Relaxed structures: P-3m1 SrMg2As2(0001) on R-3m B(10-11)

4 cells of SrMg2As2(0001) on 3 of B(10-11), with [2-1-10] along [2-31-1]; the film is strained by +0.0% and −3.7% in the plane and +1.2% along its normal. The learned potential PET-MAD placed the film on the substrate, for up to three pairs of terminations. DFT then relaxed up to 6 Å on each side of the interface, with the rest of the substrate held and the rest of the film rigid, and the same atoms of each slab alone.

The interface (24 As, 144 B, 24 Mg and 12 Sr atoms), relaxed in r2SCAN+rVV10:
204
Lattice="-7.344 -4.4025 0 7.344 -4.4025 0 0 0 50.4" pbc="T T F"
B -2.446 -6.132 6.921
B 2.45 -6.132 6.921
B -4.895 -3.325 6.872
B 0.001 -3.325 6.872
B 4.897 -3.325 6.872
B 0.002 -1.73 6.921
B -0.899 -6.924 7.31
B 0.896 -6.925 7.308
B -3.347 -2.522 7.31
B -1.552 -2.523 7.308
B 1.549 -2.522 7.31
B 3.344 -2.523 7.308
B -3.322 -5.492 8.234
B -1.572 -5.492 8.235
B 1.574 -5.492 8.234
B 3.324 -5.492 8.235
B -5.786 -3.996 8.168
B -4.008 -3.996 8.169
B -0.89 -3.996 8.168
B 0.888 -3.996 8.169
B 4.006 -3.996 8.168
B 5.784 -3.996 8.169
B -0.874 -1.09 8.234
B 0.876 -1.09 8.235
B -1.005 -6.967 9.1
B 1.007 -6.967 9.1
B -3.453 -2.564 9.1
B -1.441 -2.565 9.1
B 1.443 -2.564 9.1
B 3.455 -2.565 9.1
B -4.896 -3.492 9.584
B 0 -3.492 9.584
B 4.896 -3.492 9.584
B -2.448 -6.112 9.671
B 2.448 -6.112 9.671
B 0 -1.71 9.671
B 0.001 -6.441 10.707
B -2.447 -2.038 10.707
B 2.449 -2.038 10.707
B -4.896 -4.636 10.8
B 0 -4.636 10.8
B 4.896 -4.636 10.8
B -3.453 -5.583 11.283
B -1.443 -5.583 11.283
B 1.443 -5.583 11.283
B 3.453 -5.583 11.283
B -1.005 -1.181 11.283
B 1.005 -1.181 11.283
B -0.871 -7.053 12.13
B 0.871 -7.053 12.13
B -3.319 -2.65 12.13
B -1.577 -2.65 12.13
B 1.577 -2.65 12.13
B 3.319 -2.65 12.13
B -5.767 -4.156 12.21
B -4.025 -4.156 12.21
B -0.871 -4.156 12.21
B 0.871 -4.156 12.21
B 4.025 -4.156 12.21
B 5.767 -4.156 12.21
B -3.453 -5.625 13.057
B -1.443 -5.625 13.057
B 1.443 -5.625 13.057
B 3.453 -5.625 13.057
B -1.005 -1.223 13.057
B 1.005 -1.223 13.057
B 0 -6.568 13.559
B -2.448 -2.166 13.559
B 2.448 -2.166 13.559
B -4.896 -4.781 13.65
B 0 -4.781 13.65
B 4.896 -4.781 13.65
B -2.448 -5.066 14.705
B 2.448 -5.066 14.705
B 0 -0.664 14.705
B 0 -7.682 14.797
B -2.448 -3.279 14.797
B 2.448 -3.279 14.797
B -5.901 -4.222 15.299
B -3.891 -4.222 15.299
B -1.005 -4.222 15.299
B 1.005 -4.222 15.299
B 3.891 -4.222 15.299
B 5.901 -4.222 15.299
B -3.319 -5.691 16.146
B -1.577 -5.691 16.146
B 1.577 -5.691 16.146
B 3.319 -5.691 16.146
B -0.871 -1.289 16.146
B 0.871 -1.289 16.146
B -0.871 -7.197 16.226
B 0.871 -7.197 16.226
B -3.319 -2.795 16.226
B -1.577 -2.795 16.226
B 1.577 -2.795 16.226
B 3.319 -2.795 16.226
B -5.901 -4.264 17.072
B -3.891 -4.264 17.072
B -1.005 -4.264 17.072
B 1.005 -4.264 17.072
B 3.891 -4.264 17.072
B 5.901 -4.264 17.072
B -2.46 -5.208 17.569
B 2.446 -5.201 17.579
B 0.013 -0.804 17.565
B -0.004 -7.821 17.662
B -2.444 -3.418 17.66
B 2.449 -3.427 17.666
B -4.895 -3.711 18.704
B 0.031 -3.712 18.723
B 4.867 -3.712 18.726
B -2.467 -6.332 18.799
B 2.44 -6.292 18.84
B 0.028 -1.925 18.793
B -1.009 -7.279 19.224
B -1.431 -2.871 19.211
B 1.035 -7.27 19.303
B -3.481 -2.861 19.29
B 1.442 -2.87 19.378
B 3.456 -2.875 19.384
B -5.759 -4.34 20.146
B -0.888 -4.315 20.116
B 5.787 -4.316 20.114
B -0.919 -1.438 20.14
B -1.515 -5.853 20.155
B -4.029 -4.351 20.156
B -3.264 -5.851 20.277
B 1.568 -5.826 20.31
B 3.315 -5.82 20.291
B 0.832 -4.317 20.267
B 4.069 -4.33 20.267
B 0.826 -1.424 20.273
B -1.613 -2.876 20.948
B -0.811 -7.318 20.987
B -3.418 -2.909 21.022
B 0.955 -7.332 21.063
B 1.437 -2.849 21.14
B 3.459 -2.94 21.161
B -4.883 -3.824 21.588
B 2.436 -6.503 21.715
B -2.146 -6.419 21.664
B -0.248 -3.753 21.654
B 5.116 -3.792 21.662
B -0.257 -1.951 21.668
Mg -3.996 -5.557 22.71
As -1.258 -5.061 23.219
As 6.05 -5.032 23.174
Mg 1.709 -3.966 23.156
Mg -2.683 -2.779 23.186
Mg -6.27 -4.143 23.36
As 2.353 -6.275 24.036
As 2.14 -1.965 24.715
Sr -0.228 -6.285 26.024
Sr 3.415 -4.166 26.217
Sr -0.342 -1.921 26.186
Sr -3.978 -4.166 26.258
As -2.687 -6.355 28.067
As 0.942 -4.161 28.08
As -6.417 -4.132 28.078
As -2.732 -1.954 28.092
Mg 2.135 -6.352 28.908
Mg -1.538 -4.151 28.908
Mg 5.806 -4.151 28.908
Mg 2.135 -1.95 28.908
Mg -2.719 -6.354 30.81
Mg -6.391 -4.152 30.81
Mg 0.953 -4.152 30.81
Mg -2.719 -1.951 30.81
As 2.151 -6.353 31.631
As -1.521 -4.152 31.631
As 5.823 -4.152 31.631
As 2.151 -1.951 31.631
Sr -0.292 -6.353 33.598
Sr -3.964 -4.152 33.598
Sr 3.38 -4.152 33.598
Sr -0.292 -1.951 33.598
As -2.735 -6.352 35.564
As -6.407 -4.151 35.564
As 0.937 -4.151 35.564
As -2.735 -1.949 35.564
Mg 2.135 -6.352 36.383
Mg -1.538 -4.151 36.383
Mg 5.806 -4.151 36.383
Mg 2.135 -1.95 36.383
Mg -2.719 -6.354 38.286
Mg -6.391 -4.152 38.286
Mg 0.953 -4.152 38.286
Mg -2.719 -1.951 38.286
As 2.151 -6.353 39.107
As -1.521 -4.152 39.107
As 5.823 -4.152 39.107
As 2.151 -1.951 39.107
Sr -0.301 -6.352 41.053
Sr -3.973 -4.15 41.053
Sr 3.371 -4.15 41.053
Sr -0.301 -1.949 41.053
As -2.747 -6.355 43.083
As -6.419 -4.154 43.083
As 0.925 -4.154 43.083
As -2.747 -1.952 43.083
Mg 2.12 -6.353 43.713
Mg -1.552 -4.151 43.713
Mg 5.792 -4.151 43.713
Mg 2.12 -1.95 43.713

The strained slab of P-3m1 SrMg2As2(0001) alone (24 As, 24 Mg and 12 Sr atoms), relaxed in r2SCAN+rVV10:
60
Lattice="-7.344 -4.4025 0 7.344 -4.4025 0 0 0 33.6" pbc="T T F"
Mg -2.692 -6.477 6.683
Mg -6.364 -4.275 6.682
Mg 0.981 -4.276 6.683
Mg -2.692 -2.074 6.684
As 2.179 -6.477 7.318
As -1.493 -4.276 7.318
As 5.85 -4.275 7.319
As 2.179 -2.074 7.318
Sr -0.261 -6.477 9.344
Sr -3.932 -4.277 9.343
Sr 3.413 -4.276 9.346
Sr -0.261 -2.075 9.344
As -2.716 -6.48 11.289
As -6.388 -4.279 11.289
As 0.957 -4.278 11.289
As -2.715 -2.077 11.289
Mg 2.151 -6.479 12.112
Mg -1.521 -4.278 12.112
Mg 5.823 -4.278 12.112
Mg 2.151 -2.077 12.112
Mg -2.702 -6.481 14.015
Mg -6.374 -4.28 14.015
Mg 0.97 -4.28 14.015
Mg -2.702 -2.079 14.015
As 2.168 -6.481 14.836
As -1.504 -4.279 14.836
As 5.84 -4.279 14.836
As 2.168 -2.078 14.836
Sr -0.275 -6.481 16.802
Sr -3.947 -4.279 16.802
Sr 3.397 -4.279 16.802
Sr -0.275 -2.078 16.802
As -2.718 -6.479 18.768
As -6.39 -4.278 18.768
As 0.954 -4.278 18.768
As -2.718 -2.077 18.768
Mg 2.151 -6.479 19.588
Mg -1.521 -4.278 19.588
Mg 5.823 -4.278 19.588
Mg 2.151 -2.077 19.588
Mg -2.702 -6.481 21.491
Mg -6.374 -4.28 21.491
Mg 0.97 -4.28 21.491
Mg -2.702 -2.079 21.491
As 2.168 -6.481 22.311
As -1.504 -4.279 22.311
As 5.84 -4.279 22.311
As 2.168 -2.078 22.311
Sr -0.285 -6.479 24.258
Sr -3.957 -4.278 24.258
Sr 3.388 -4.278 24.258
Sr -0.285 -2.076 24.258
As -2.73 -6.482 26.288
As -6.402 -4.281 26.288
As 0.942 -4.281 26.288
As -2.73 -2.08 26.288
Mg 2.137 -6.48 26.918
Mg -1.535 -4.279 26.918
Mg 5.809 -4.279 26.918
Mg 2.137 -2.078 26.918
